Relaxed point defects in SeOF2 (Pca21)

Each is one defect in a periodic cell, named by the atoms that it adds and removes. Nearby atoms may have rearranged, and its site needn't be the most stable one. Unless it was free, the lattice is the bulk crystal's, which may come from another functional.

One F vacancy (F31O16Se16, charge +1), loosely relaxed in r2SCAN+rVV10:
63
Lattice="-10.9753 0 0 -5.4877 7.3878 6.0621 -5.4877 7.3878 -6.0621" pbc="T T T"
O -12.303 6.739 -5.153
O -15.03 8.053 -5.192
O -9.59 8.071 -5.184
O -6.857 6.75 -5.148
F -11.877 4.416 -3.296
F -6.495 4.492 -3.312
F -14.682 10.32 -3.304
F -9.265 10.366 -3.343
Se -8.482 8.841 -3.067
Se -11.17 5.981 -3.005
Se -5.702 6.01 -3.034
Se -13.971 8.759 -2.984
O -15.205 7.988 -2.258
O -6.867 6.789 -2.162
O -9.63 8.046 -2.228
O -12.348 6.702 -2.149
F -7.507 2.113 -1.721
F -10.212 5.316 -1.655
F -4.799 5.324 -1.694
F -7.589 9.511 -1.687
F -2.072 2.08 -1.62
F -15.794 12.638 -1.603
F -10.263 12.641 -1.551
F -13.188 9.401 -1.538
F -7.225 4.653 -0.47
F -4.572 2.945 -0.306
F -9.955 2.952 -0.282
F -10.008 10.304 -0.331
F -12.777 11.856 -0.262
F -12.685 4.406 -0.248
Se -8.029 6.15 -0.207
F -18.238 11.84 -0.237
Se -10.722 1.423 0.046
Se -5.3 1.401 0.039
Se -13.444 5.945 0.016
Se -16.614 8.41 -0.043
Se -10.724 8.753 -0.021
Se -18.977 13.383 0.08
Se -13.516 13.401 0.06
O -6.759 6.958 0.629
O -9.48 8.001 0.726
O -15.295 7.965 0.755
O -12.299 6.735 0.855
F -17.322 9.504 1.13
F -8.676 5.499 1.267
F -11.62 2.113 1.39
F -6.212 2.104 1.37
F -14.381 5.307 1.369
F -11.541 9.389 1.401
F -19.884 12.7 1.43
F -14.446 12.689 1.377
F -14.691 10.247 2.667
F -11.968 4.436 2.781
F -6.415 4.442 2.785
F -9.203 10.311 2.76
Se -11.183 5.956 3.098
Se -13.902 8.742 3.05
Se -8.45 8.782 3.092
Se -5.635 5.951 3.157
O -12.353 6.739 3.908
O -6.828 6.734 3.928
O -15.07 8.004 3.906
O -9.63 8.011 3.897

One F vacancy (F31O16Se16, charge -1), loosely relaxed in r2SCAN+rVV10:
63
Lattice="-10.9753 0 0 -5.4877 7.3878 6.0621 -5.4877 7.3878 -6.0621" pbc="T T T"
O -15.006 8.034 -5.292
O -9.592 8.034 -5.261
O -12.32 6.746 -5.221
O -6.837 6.742 -5.225
F -6.368 4.481 -3.363
F -14.644 10.332 -3.386
F -9.169 10.303 -3.374
F -11.989 4.492 -3.317
Se -13.885 8.791 -3.052
Se -11.216 6.027 -3.011
Se -5.699 6.051 -2.992
Se -8.415 8.767 -3.026
O -6.943 6.735 -2.211
O -12.384 6.819 -2.215
O -9.615 8.034 -2.204
O -15.061 8.05 -2.228
F -2.054 2.089 -1.686
F -13.009 9.513 -1.686
F -7.523 9.471 -1.695
F -15.699 12.564 -1.715
F -7.578 2.037 -1.578
F -10.349 5.339 -1.634
F -4.827 5.361 -1.625
F -10.013 2.918 -0.415
F -4.54 2.916 -0.387
F -9.999 10.273 -0.379
F -7.332 4.41 -0.295
F -12.987 4.623 -0.303
F -18.244 11.834 -0.272
F -12.79 11.852 -0.323
Se -10.705 1.357 -0.087
Se -5.288 1.38 -0.041
Se -10.781 8.756 -0.01
Se -18.989 13.39 0.004
Se -13.518 13.402 0.01
Se -8.089 5.946 0.051
Se -13.67 6.177 0.181
Se -15.969 9.014 0.208
O -9.618 8.003 0.836
O -12.351 6.764 0.948
O -6.993 6.623 1.021
O -14.824 8.04 1.12
F -9.15 5.178 1.249
F -11.619 2.051 1.265
F -6.173 2.103 1.304
F -11.66 9.524 1.307
F -19.91 12.717 1.352
F -14.42 12.705 1.361
F -14.46 5.339 1.523
F -17.126 9.288 1.571
F -11.92 4.398 2.698
F -14.554 10.299 2.672
F -9.171 10.275 2.674
F -6.452 4.475 2.797
Se -11.16 5.926 3.049
Se -13.889 8.718 2.998
Se -8.413 8.742 3.029
Se -5.732 6.051 3.051
O -15.112 8.017 3.846
O -12.309 6.643 3.944
O -6.91 6.776 3.916
O -9.609 8.009 3.859
F -4.805 5.376 4.402

One O vacancy (F32O15Se16, charge +2), loosely relaxed in r2SCAN+rVV10:
63
Lattice="-10.9753 0 0 -5.4877 7.3878 6.0621 -5.4877 7.3878 -6.0621" pbc="T T T"
O -6.701 7 -5.46
O -12.236 6.861 -5.343
O -9.527 8.077 -5.216
F -14.583 5.994 -4.796
F -12.061 4.531 -3.399
F -14.589 10.22 -3.353
F -6.416 4.357 -3.23
F -9.223 10.307 -3.243
Se -11.202 6 -3.053
Se -5.676 5.901 -2.926
Se -13.786 8.735 -2.91
Se -8.49 8.776 -2.903
O -12.332 6.785 -2.171
O -15.001 7.981 -2.15
O -6.836 6.666 -2.088
O -9.683 8.028 -2.076
F -10.319 5.231 -1.749
F -10.3 12.727 -1.672
F -4.71 5.238 -1.626
F -7.597 9.455 -1.55
F -15.753 12.643 -1.597
F -7.785 1.92 -1.484
F -12.96 9.503 -1.548
F -1.423 1.855 -1.069
F -10.23 2.875 -0.421
F -10.172 10.295 -0.378
F -4.376 2.976 -0.29
F -12.715 4.487 -0.288
F -15.499 10.308 -0.305
F -12.632 11.986 -0.294
F -7.153 4.349 -0.248
Se -11.05 1.389 -0.14
F -18.519 11.919 -0.143
Se -13.421 13.509 -0.071
Se -18.953 13.594 -0.12
Se -5.198 1.47 0.018
Se -8.011 5.844 -0.032
Se -16.24 8.771 0.022
Se -10.861 8.767 -0.014
Se -13.435 6.031 0.058
O -12.195 6.777 0.821
O -6.96 6.695 0.875
O -15.083 8.067 0.925
O -9.549 8.095 0.852
F -11.655 2.027 1.336
F -6.121 2.15 1.339
F -8.994 5.161 1.267
F -17.218 9.486 1.303
F -11.718 9.451 1.326
F -14.089 12.928 1.446
F -14.249 5.367 1.462
F -9.17 10.303 2.427
Se -8.66 8.644 2.494
F -6.468 4.362 2.78
F -14.7 10.378 2.798
F -11.919 4.254 2.858
Se -5.764 5.927 3.03
Se -11.186 5.813 3.077
Se -14.112 8.782 3.114
O -9.659 8.03 3.589
O -6.975 6.668 3.837
O -12.369 6.614 3.856
O -15.414 8.112 3.855

One O vacancy (F32O15Se16, charge +1, atomic moments summing to 0.7 μB), loosely relaxed in r2SCAN+rVV10:
63
Lattice="-10.9753 0 0 -5.4877 7.3878 6.0621 -5.4877 7.3878 -6.0621" pbc="T T T"
O -12.198 6.795 -5.365
O -6.662 6.977 -5.445
O -9.451 8.082 -5.304
F -14.591 6.056 -4.809
F -14.573 10.086 -3.609
F -12.018 4.466 -3.341
F -9.191 10.306 -3.317
F -6.515 4.34 -3.195
Se -11.176 5.956 -3.015
Se -13.785 8.651 -2.988
Se -8.488 8.752 -2.996
Se -5.749 5.874 -2.923
O -9.717 7.99 -2.256
O -12.329 6.73 -2.164
O -6.916 6.693 -2.154
O -15.022 7.949 -2.21
F -10.292 5.214 -1.691
F -13.029 9.554 -1.703
F -7.653 2.001 -1.581
F -4.85 5.253 -1.556
F -7.646 9.397 -1.586
F -12.159 1.837 -0.943
F -4.383 2.961 -0.38
F -10.036 2.799 -0.259
F -12.806 4.397 -0.294
F -7.325 4.441 -0.276
F -15.534 10.292 -0.323
F -10.138 10.261 -0.327
F -12.648 12.016 -0.322
Se -5.165 1.437 -0.056
F -18.568 11.864 -0.121
Se -18.932 13.556 -0.137
Se -13.415 13.552 -0.092
Se -10.863 1.318 0.001
Se -8.08 5.983 0.046
Se -10.873 8.712 -0.017
Se -16.286 8.761 0.03
Se -13.543 5.937 0.064
O -9.674 7.936 0.746
O -12.354 6.678 0.88
O -6.891 6.73 0.87
O -15.126 8.046 0.921
F -6.036 2.117 1.325
F -17.235 9.494 1.31
F -14.438 5.245 1.408
F -8.967 5.264 1.388
F -11.749 9.37 1.374
F -14.095 12.964 1.423
F -11.528 1.934 1.458
F -9.375 10.389 2.531
F -11.785 4.43 2.668
F -6.481 4.431 2.733
F -14.705 10.365 2.777
Se -11.134 6.013 3.015
Se -5.762 5.984 3.013
Se -8.519 8.929 2.998
Se -14.057 8.79 3.102
O -12.38 6.671 3.842
O -6.957 6.731 3.839
O -9.679 8.111 3.844
O -15.295 8.108 3.941
F -10.229 5.348 4.373
F -4.829 5.348 4.37

One interstitial F atom (F33O16Se16, charge +1), loosely relaxed in r2SCAN+rVV10:
65
Lattice="-10.9753 0 0 -5.4877 7.3878 6.0621 -5.4877 7.3878 -6.0621" pbc="T T T"
O -12.293 6.744 -5.228
O -15.05 8.037 -5.192
O -9.484 8.019 -5.182
O -6.711 6.633 -5.05
F -11.936 4.485 -3.353
F -14.762 10.325 -3.284
F -9.075 10.318 -3.325
F -6.355 4.363 -3.232
Se -5.652 5.934 -2.958
Se -11.232 6.027 -2.981
Se -13.972 8.811 -2.991
Se -8.394 8.752 -2.973
O -12.467 6.743 -2.178
O -15.135 8.024 -2.16
O -9.622 8.063 -2.151
O -6.839 6.671 -2.134
F -4.744 5.257 -1.554
F -10.394 5.358 -1.588
F -7.495 9.432 -1.617
F -13.077 9.489 -1.634
F -10.306 12.736 -1.588
F -7.568 1.959 -1.528
F -15.489 12.318 -1.364
F -13 4.465 -0.607
F -18.266 11.924 -0.445
F -15.466 10.211 -0.255
F -9.942 10.372 -0.261
F -10.137 2.934 -0.22
F -7.284 4.371 -0.221
Se -13.685 5.987 -0.194
F -4.47 2.959 -0.144
Se -10.712 8.837 -0.064
F -12.687 11.717 -0.064
Se -8.013 5.931 0.029
Se -16.219 8.662 0.011
Se -18.988 13.445 -0.011
Se -10.804 1.354 0.09
Se -5.208 1.407 0.124
Se -13.406 13.275 0.207
O -12.335 6.591 0.689
O -15.001 7.887 0.777
O -9.587 8.004 0.772
O -6.847 6.681 0.88
F -14.485 5.259 1.159
F -11.663 9.389 1.324
F -19.897 12.697 1.285
F -8.98 5.301 1.366
F -11.692 1.997 1.474
F -6.085 2.019 1.519
F -17.018 9.319 1.45
F -14.327 12.666 1.577
F -11.983 4.477 2.303
Se -11.565 6.161 2.368
F -8.916 10.306 2.446
F -6.443 4.419 2.817
Se -8.4 8.733 2.95
Se -5.746 5.985 3.114
Se -14.067 8.957 3.149
F -14.762 10.547 3.12
O -12.679 6.729 3.383
O -9.795 8.334 3.764
O -6.95 6.704 3.941
O -15.244 8.132 3.902
F -9.837 6.421 4.244
F -7.495 9.429 4.274

One interstitial F atom (F33O16Se16, charge -1), loosely relaxed in r2SCAN+rVV10:
65
Lattice="-10.9753 0 0 -5.4877 7.3878 6.0621 -5.4877 7.3878 -6.0621" pbc="T T T"
O -12.243 6.652 -5.284
O -6.767 6.776 -5.343
O -9.562 7.982 -5.268
O -15.049 8.067 -5.327
F -9.113 10.34 -3.512
F -6.291 4.561 -3.431
Se -5.644 6.138 -3.056
Se -8.408 8.798 -3.111
F -14.724 10.589 -3.127
Se -14.094 8.935 -3.001
F -12.154 4.607 -2.729
F -13.152 6.988 -2.696
Se -11.245 6.096 -2.584
F -9.734 5.155 -2.379
O -6.92 6.791 -2.281
O -9.603 8.165 -2.208
O -15.394 8.301 -2.239
F -7.472 9.536 -1.817
F -2.095 2.063 -1.683
F -4.782 5.475 -1.679
F -13.118 9.419 -1.603
F -15.753 12.718 -1.615
O -11.384 6.349 -0.954
F -12.642 11.901 -0.503
F -10.033 2.954 -0.424
F -7.332 4.528 -0.417
F -18.283 11.778 -0.353
F -4.673 2.847 -0.348
F -9.964 10.438 -0.3
F -15.514 10.433 -0.231
Se -10.756 1.396 -0.092
Se -8.108 6.057 -0.109
Se -10.732 8.885 -0.073
Se -13.435 13.409 -0.115
Se -5.332 1.27 0.016
Se -16.28 8.888 0.017
Se -18.963 13.356 -0.01
F -12.646 4.283 0.149
Se -13.371 5.869 0.095
O -6.943 6.813 0.741
O -15.097 8.075 0.771
O -9.584 8.11 0.775
F -14.737 5.206 1.041
F -9.016 5.345 1.224
F -14.286 12.649 1.2
F -11.645 2.08 1.28
O -12.639 6.64 1.332
F -11.684 9.511 1.285
F -19.873 12.668 1.345
F -6.198 1.942 1.397
F -17.134 9.531 1.446
F -6.45 4.527 2.503
F -14.575 10.283 2.591
F -9.205 10.335 2.709
Se -5.692 6.061 2.849
F -12.021 4.405 2.939
Se -13.874 8.741 2.974
Se -8.462 8.784 2.995
Se -11.236 5.952 3.098
O -6.852 6.779 3.737
O -15.101 8.036 3.778
O -9.647 8.015 3.792
O -12.324 6.769 3.993
F -4.755 5.31 4.14
F -13.019 9.466 4.343

One interstitial O atom (F32O17Se16, charge -2), loosely relaxed in r2SCAN+rVV10:
65
Lattice="-10.9753 0 0 -5.4877 7.3878 6.0621 -5.4877 7.3878 -6.0621" pbc="T T T"
O -12.244 6.922 -5.519
O -6.875 6.883 -5.341
F -12.072 4.618 -3.582
F -6.462 4.582 -3.633
F -14.508 10.206 -3.357
Se -5.599 6.06 -3.244
F -9.385 10.13 -3.167
Se -13.676 8.666 -3.05
Se -8.33 8.753 -3.107
O -11.946 7.107 -2.678
O -6.716 6.874 -2.401
O -14.879 7.889 -2.271
O -9.235 7.813 -2.166
Se -11.609 5.597 -2.145
F -4.835 5.245 -1.904
F -7.325 9.567 -1.891
F -2.048 2.289 -1.673
F -12.864 9.421 -1.683
O -13.088 5.209 -1.354
F -4.648 3.046 -0.529
F -10.12 3.076 -0.451
F -15.406 10.26 -0.534
F -18.153 11.937 -0.443
F -12.911 11.989 -0.39
F -7.397 4.502 -0.324
Se -5.319 1.458 -0.158
F -10.61 6.481 -0.173
Se -10.409 8.575 -0.154
Se -16.189 8.743 -0.16
F -10.118 10.339 -0.204
Se -18.908 13.498 -0.202
Se -10.729 1.458 -0.093
Se -13.608 13.558 -0.058
Se -7.98 6.135 0.026
Se -13.922 5.35 0.407
O -9.443 0.747 0.577
O -8.993 8.253 0.65
O -4.081 0.811 0.666
F -13.262 3.748 0.71
O -6.619 6.738 0.707
O -15.058 8.037 0.761
O -12.813 6.327 1.105
F -17.142 9.541 1.094
F -6.212 2.191 1.173
F -19.791 12.88 1.214
F -11.426 8.783 1.314
F -14.462 12.913 1.337
F -11.468 2.045 1.392
F -8.736 5.545 1.5
F -3.83 5.122 2.086
F -14.636 10.354 2.416
F -9.111 10.505 2.59
F -6.505 4.586 2.832
Se -11.32 6.055 2.803
Se -13.929 8.802 2.82
F -11.941 4.432 2.864
Se -8.352 8.979 2.963
Se -5.782 6.153 3.083
O -12.382 6.872 3.735
O -15.143 8.168 3.7
O -9.589 8.231 3.694
O -7.012 6.913 3.855
F -10.223 5.57 4.136
F -13.03 9.577 4.14
F -4.964 5.551 4.53

One interstitial O atom (F32O17Se16, charge -1, atomic moments summing to 0.9 μB), loosely relaxed in r2SCAN+rVV10:
65
Lattice="-10.9753 0 0 -5.4877 7.3878 6.0621 -5.4877 7.3878 -6.0621" pbc="T T T"
O -12.276 6.978 -5.53
O -14.968 8.147 -5.401
O -6.845 6.862 -5.259
O -9.563 8.23 -5.301
F -8.963 5.566 -4.555
F -6.443 4.569 -3.492
F -14.606 10.301 -3.359
Se -5.628 6.078 -3.15
F -9.285 10.346 -3.18
Se -13.771 8.778 -3.095
Se -8.351 8.885 -3.006
O -11.922 7.137 -2.726
Se -11.599 5.576 -2.413
O -6.765 6.864 -2.295
O -14.913 7.966 -2.269
O -9.32 8.039 -2.034
F -2.085 2.156 -1.756
F -4.772 5.325 -1.822
F -7.301 9.661 -1.812
F -12.897 9.509 -1.749
O -12.855 4.908 -1.567
F -10.478 12.869 -1.54
F -10.403 5.723 -0.916
F -15.45 10.28 -0.463
F -10.132 3.048 -0.423
F -4.584 3.098 -0.408
F -7.271 4.483 -0.439
F -10.107 10.214 -0.435
F -18.223 11.983 -0.449
F -12.953 11.953 -0.235
Se -18.956 13.547 -0.172
Se -5.296 1.524 -0.059
Se -10.69 8.599 -0.143
Se -16.187 8.736 -0.123
Se -10.76 1.457 -0.046
Se -7.953 6.046 -0.048
Se -13.61 13.538 0.085
Se -13.688 5.496 0.368
F -13.149 3.877 0.723
O -12.42 6.41 0.833
O -6.713 6.722 0.767
O -15.034 8.03 0.772
O -9.49 8.006 0.792
F -11.71 9.229 1.17
F -17.157 9.464 1.163
F -6.193 2.244 1.275
F -8.799 5.335 1.324
F -19.791 12.915 1.273
F -11.522 2.067 1.418
F -14.498 5.471 1.998
F -17.386 12.007 2.141
F -14.679 10.35 2.51
F -9.134 10.415 2.536
F -11.757 4.451 2.836
F -6.479 4.502 2.785
Se -13.978 8.795 2.9
Se -8.454 8.858 2.936
Se -11.143 6.071 2.962
Se -5.825 6.09 3.09
O -12.362 6.827 3.723
O -9.698 8.192 3.739
O -7.084 6.807 3.833
O -15.197 8.14 3.758
F -13.081 9.532 4.234
F -10.214 5.544 4.377

One interstitial Se atom (F32O16Se17, charge +4), loosely relaxed in r2SCAN+rVV10:
65
Lattice="-10.9753 0 0 -5.4877 7.3878 6.0621 -5.4877 7.3878 -6.0621" pbc="T T T"
O -9.617 8.026 -5.438
O -15.089 7.967 -5.183
O -12.344 6.665 -5.057
O -6.796 6.731 -5.135
F -17.07 9.329 -4.27
F -6.461 4.552 -3.486
F -11.939 4.448 -3.366
Se -11.129 5.942 -3.155
Se -5.635 6.009 -3.153
Se -8.774 9.029 -3.071
F -9.81 10.405 -3.056
Se -13.489 8.087 -2.843
O -6.852 6.876 -2.306
O -9.746 7.936 -2.347
O -12.382 6.671 -2.211
O -14.836 7.721 -2.035
F -4.847 5.269 -1.804
F -2.136 2.259 -1.674
F -10.347 5.33 -1.731
F -12.753 9.183 -1.696
F -7.88 9.493 -1.635
F -15.77 12.654 -1.519
F -7.231 4.797 -0.871
Se -7.754 6.509 -0.673
Se -5.135 1.245 -0.471
F -4.656 2.916 -0.516
F -12.611 11.843 -0.275
F -10.14 10.332 -0.115
F -15.028 10.361 -0.081
F -18.231 11.762 -0.14
F -10.132 2.966 0.004
Se -13.418 13.333 0.042
F -12.721 4.22 0.074
Se -16 8.946 0.056
Se -18.982 13.292 0.122
Se -10.884 1.373 0.298
Se -13.509 5.75 0.262
Se -10.785 8.771 0.259
O -6.699 7.057 0.398
O -12.359 6.606 1.021
O -15.018 8.032 1.016
Se -7.927 3.602 1.08
F -8.851 5.201 1.144
O -9.559 8.104 1.101
F -6.751 2.132 1.278
F -17.02 9.616 1.301
F -14.354 12.655 1.355
F -19.944 12.649 1.459
F -14.44 5.187 1.64
F -11.759 9.43 1.571
F -6.668 4.453 1.884
F -8.74 3.145 2.524
F -14.659 10.159 2.706
F -9.288 10.409 2.736
F -12.033 4.312 3.008
Se -13.931 8.634 2.972
Se -8.46 8.944 3.039
Se -5.421 6.526 3.106
Se -11.218 5.832 3.158
O -6.782 6.993 3.835
O -15.253 7.887 3.799
O -9.659 8.147 3.946
O -12.33 6.703 3.982
F -4.798 5.421 4.291
F -13.296 9.247 4.485

One interstitial Se atom (F32O16Se17, charge +3, atomic moments summing to 0.7 μB), loosely relaxed in r2SCAN+rVV10:
65
Lattice="-10.9753 0 0 -5.4877 7.3878 6.0621 -5.4877 7.3878 -6.0621" pbc="T T T"
O -9.667 7.93 -5.253
O -15.107 7.893 -5.165
O -12.357 6.641 -5.131
O -6.787 6.715 -5.109
F -9.717 10.43 -3.499
F -14.503 10.161 -3.346
F -11.883 4.484 -3.219
Se -8.719 9.053 -3.2
F -6.579 4.49 -3.128
Se -11.154 6.035 -3.038
Se -5.68 5.939 -2.868
Se -13.678 8.41 -2.902
O -9.745 8.168 -2.274
O -12.39 6.777 -2.202
O -6.821 6.934 -2.202
O -14.907 7.865 -2.014
F -7.829 9.843 -1.92
F -12.798 9.351 -1.717
F -10.282 5.496 -1.621
F -15.841 12.697 -1.554
F -2.023 2.167 -1.535
F -4.979 5.299 -1.411
F -7.459 4.322 -0.475
F -4.609 2.781 -0.44
Se -7.959 7.144 -0.438
F -10.11 2.776 -0.311
Se -5.27 1.193 -0.192
F -12.661 4.421 -0.166
F -10.032 10.316 -0.187
F -18.181 11.708 -0.16
F -12.572 11.828 -0.228
F -14.981 10.377 -0.11
Se -13.431 5.945 0.097
Se -10.78 8.781 0.075
Se -16.024 9.013 0.1
Se -18.991 13.213 0.112
Se -13.416 13.305 0.094
Se -10.888 1.207 0.182
O -6.755 7.282 0.67
O -9.516 7.991 0.822
Se -8.155 3.573 0.917
O -12.253 6.767 0.865
O -15.014 8.067 1.006
F -6.364 1.957 1.095
F -9.298 4.833 1.129
F -16.91 9.775 1.386
F -14.312 12.608 1.417
F -11.637 1.998 1.538
F -14.289 5.336 1.512
F -11.53 9.357 1.547
F -19.901 12.554 1.457
F -7.043 4.348 1.974
F -11.897 4.399 2.76
F -14.631 10.116 2.764
Se -13.875 8.587 2.939
F -9.268 10.382 2.933
Se -5.362 6.425 3.016
Se -11.188 5.942 3.095
Se -8.389 8.91 3.164
O -15.172 7.768 3.734
O -6.684 6.889 3.81
O -12.417 6.692 3.863
O -9.499 8.004 3.946
F -4.711 5.275 4.145
F -13.256 9.144 4.484

F in place of one O atom (F33O15Se16, charge +1), loosely relaxed in r2SCAN+rVV10:
64
Lattice="-10.9753 0 0 -5.4877 7.3878 6.0621 -5.4877 7.3878 -6.0621" pbc="T T T"
O -6.73 6.884 -5.398
F -15.3 8.109 -5.41
O -12.332 6.761 -5.245
O -9.544 8.049 -5.214
F -6.415 4.447 -3.331
F -11.942 4.502 -3.308
F -14.654 10.278 -3.335
F -9.199 10.334 -3.271
Se -11.176 6.033 -2.992
Se -5.668 5.974 -2.975
Se -8.457 8.793 -2.959
Se -13.856 8.781 -2.933
O -6.854 6.732 -2.168
O -12.354 6.79 -2.163
O -15.05 8.029 -2.131
O -9.638 8.041 -2.135
F -15.748 12.657 -1.664
F -10.312 12.651 -1.696
F -7.635 2.008 -1.577
F -1.994 2.095 -1.649
F -10.285 5.328 -1.647
F -4.773 5.275 -1.639
F -12.984 9.525 -1.612
F -7.55 9.464 -1.606
F -10.263 2.821 -0.624
Se -11.097 1.355 -0.336
F -4.515 2.956 -0.27
F -7.295 4.45 -0.325
F -12.742 4.475 -0.307
F -12.692 11.915 -0.319
F -15.461 10.317 -0.232
F -10.033 10.346 -0.214
F -18.167 11.773 -0.212
Se -5.25 1.408 0.033
Se -8.022 5.994 0.017
Se -18.934 13.316 -0.021
Se -13.455 13.447 -0.042
Se -13.484 6.007 0.055
Se -16.229 8.786 0.076
Se -10.752 8.797 0.105
O -12.29 6.736 0.887
O -6.836 6.715 0.867
O -15.064 8.031 0.927
O -9.549 8.074 0.939
F -11.864 2.092 1.012
F -8.943 5.281 1.34
F -19.907 12.743 1.34
F -6.159 2.066 1.39
F -14.367 5.292 1.4
F -17.151 9.476 1.408
F -11.675 9.461 1.447
F -14.199 12.825 1.419
F -11.892 4.393 2.72
F -6.522 4.423 2.733
F -14.685 10.285 2.762
F -9.16 10.341 2.753
Se -11.173 5.946 3.049
Se -5.723 5.938 3.012
Se -8.449 8.778 3.004
Se -13.979 8.736 3.099
O -6.881 6.734 3.848
O -12.366 6.67 3.89
O -15.205 8.001 3.908
O -9.594 8.038 3.873

F in place of one Se atom (F33O16Se15, charge -1), loosely relaxed in r2SCAN+rVV10:
64
Lattice="-10.9753 0 0 -5.4877 7.3878 6.0621 -5.4877 7.3878 -6.0621" pbc="T T T"
O -12.409 6.847 -5.301
O -9.58 8 -5.246
O -6.84 6.583 -5.146
O -14.959 8.324 -4.97
F -6.825 9.163 -3.973
F -11.904 4.516 -3.483
F -6.433 4.427 -3.355
F -9.116 10.245 -3.373
F -14.558 10.407 -3.18
Se -5.782 6.019 -3.064
Se -11.187 6.051 -3.069
Se -8.434 8.692 -3.008
Se -13.885 8.822 -2.944
O -12.393 6.696 -2.19
O -7.011 6.688 -2.226
O -15.12 8.056 -2.198
O -9.753 8.075 -2.132
F -10.243 5.309 -1.793
F -4.871 5.376 -1.682
F -10.268 12.668 -1.682
F -7.584 2.024 -1.626
F -7.635 9.346 -1.594
F -13.049 9.396 -1.469
F -9.92 3.316 -0.379
F -15.547 10.305 -0.377
F -9.976 10.265 -0.368
F -12.848 11.778 -0.37
F -18.361 11.949 -0.408
F -4.444 2.921 -0.341
F -12.795 4.43 -0.349
F -7.194 4.399 -0.226
Se -16.252 8.741 -0.058
Se -10.693 8.704 -0.061
Se -19.06 13.521 -0.119
Se -5.236 1.398 -0.032
Se -13.513 5.972 -0.006
Se -13.511 13.348 0.01
Se -8.008 5.911 0.056
F -10.399 1.904 0.786
O -12.314 6.698 0.818
O -6.812 6.731 0.793
O -15.063 8.028 0.786
O -9.505 7.965 0.775
F -20.026 12.858 1.209
F -6.131 2.106 1.31
F -17.172 9.442 1.282
F -11.567 9.4 1.326
F -14.528 12.626 1.275
F -14.411 5.284 1.353
F -8.817 5.297 1.495
F -6.358 4.445 2.676
F -11.868 4.453 2.675
F -9.096 10.299 2.676
F -14.746 10.316 2.767
Se -11.144 6 2.998
Se -5.663 6.013 3.035
Se -8.373 8.749 3.044
Se -13.959 8.781 3.038
O -12.331 6.736 3.83
O -6.889 6.698 3.848
O -15.106 7.938 3.796
O -9.598 8.034 3.849
F -10.244 5.31 4.353
F -7.491 9.43 4.379

F in place of one Se atom (F33O16Se15, charge -3), loosely relaxed in r2SCAN+rVV10:
64
Lattice="-10.9753 0 0 -5.4877 7.3878 6.0621 -5.4877 7.3878 -6.0621" pbc="T T T"
O -9.63 8.012 -5.353
O -6.904 6.757 -5.176
O -12.326 7.058 -5.125
O -14.806 7.983 -4.583
F -14.419 5.55 -4.405
F -11.774 4.606 -3.674
F -17.777 9.296 -3.57
F -6.383 4.491 -3.544
F -9.11 10.177 -3.265
Se -5.754 6.061 -3.053
Se -11.151 6.152 -3.123
F -14.757 10.211 -3.096
Se -8.431 8.609 -2.923
Se -13.968 8.658 -2.938
O -12.392 6.607 -2.166
O -6.982 6.557 -2.106
O -15.154 7.876 -2.051
O -9.868 8.06 -2.049
F -10.166 5.309 -1.93
F -4.795 5.225 -1.812
F -15.855 12.802 -1.604
F -7.761 9.151 -1.388
F -13.19 9.302 -1.31
F -4.479 2.881 -0.5
F -9.587 3.531 -0.407
F -12.855 4.324 -0.427
F -10.115 10.144 -0.408
F -15.565 10.207 -0.4
F -12.801 11.915 -0.402
F -18.673 12.446 -0.335
Se -10.776 8.542 -0.165
Se -5.33 1.408 -0.064
F -7.032 4.311 -0.07
Se -13.569 5.874 -0.077
Se -16.259 8.634 -0.122
Se -13.526 13.467 -0.037
Se -8.01 5.742 0.131
F -9.371 2.125 0.423
Se -19.309 14.01 0.359
O -9.566 7.8 0.682
O -12.4 6.548 0.818
O -6.867 6.672 0.82
O -15.116 7.902 0.78
F -14.538 5.143 1.222
F -17.18 9.35 1.241
F -14.536 12.7 1.21
F -6.058 2.23 1.306
F -11.564 9.219 1.355
F -8.759 5.181 1.625
F -9.166 10.223 2.409
F -14.737 10.296 2.496
F -6.296 4.475 2.775
Se -8.431 8.693 2.828
F -12.086 4.546 2.881
Se -13.93 8.784 2.869
Se -11.23 6.052 3.04
Se -5.604 6.063 3.059
O -15.069 8.029 3.73
O -9.6 8.014 3.734
O -6.843 6.781 3.82
O -12.33 6.97 3.778
F -7.512 9.484 4.093
F -13.027 9.584 4.171
F -4.733 5.413 4.44

F in place of one Se atom (F33O16Se15, charge -2, atomic moments summing to 0.9 μB), loosely relaxed in r2SCAN+rVV10:
64
Lattice="-10.9753 0 0 -5.4877 7.3878 6.0621 -5.4877 7.3878 -6.0621" pbc="T T T"
O -12.295 6.831 -5.281
O -9.614 8.033 -5.338
O -6.902 6.747 -5.127
O -14.626 8.181 -5.007
F -6.376 4.458 -3.508
F -11.779 4.596 -3.497
F -17.834 9.347 -3.52
F -14.6 10.318 -3.303
F -9.17 10.171 -3.199
Se -5.728 6.032 -3.095
Se -11.128 6.152 -2.994
Se -13.89 8.765 -2.977
Se -8.459 8.611 -2.897
O -15.13 8.007 -2.215
O -6.92 6.584 -2.137
O -12.41 6.678 -2.129
O -9.896 8.037 -2.011
F -4.728 5.264 -1.843
F -7.597 2.14 -1.744
F -10.209 5.34 -1.739
F -10.231 12.739 -1.635
F -13.139 9.445 -1.474
F -7.794 9.108 -1.345
F -18.417 12.032 -0.453
F -4.514 2.942 -0.419
F -12.844 4.36 -0.363
F -10.09 10.175 -0.373
F -15.584 10.301 -0.446
F -9.844 3.438 -0.291
F -12.799 11.901 -0.333
Se -5.299 1.416 -0.082
F -7.112 4.386 -0.092
Se -10.756 8.58 -0.1
Se -16.271 8.731 -0.116
Se -13.571 5.901 -0.031
Se -13.526 13.454 0.013
Se -19.057 13.616 -0.034
Se -7.982 5.883 0.119
F -10.195 1.591 0.583
O -9.536 7.852 0.734
O -15.079 8.021 0.733
O -6.801 6.747 0.826
O -12.41 6.608 0.855
F -17.175 9.44 1.238
F -6.144 2.13 1.291
F -14.534 5.194 1.281
F -14.546 12.706 1.261
F -19.935 12.856 1.305
F -11.535 9.261 1.419
F -8.766 5.315 1.59
F -9.1 10.282 2.497
F -14.751 10.329 2.625
F -6.322 4.462 2.749
F -11.945 4.53 2.755
Se -8.406 8.736 2.919
Se -11.191 6.07 2.996
Se -13.953 8.806 2.951
Se -5.631 6.042 3.063
O -15.101 8.002 3.75
O -12.352 6.851 3.823
O -9.619 8.068 3.78
O -6.859 6.747 3.853
F -7.506 9.473 4.222
F -10.273 5.41 4.361
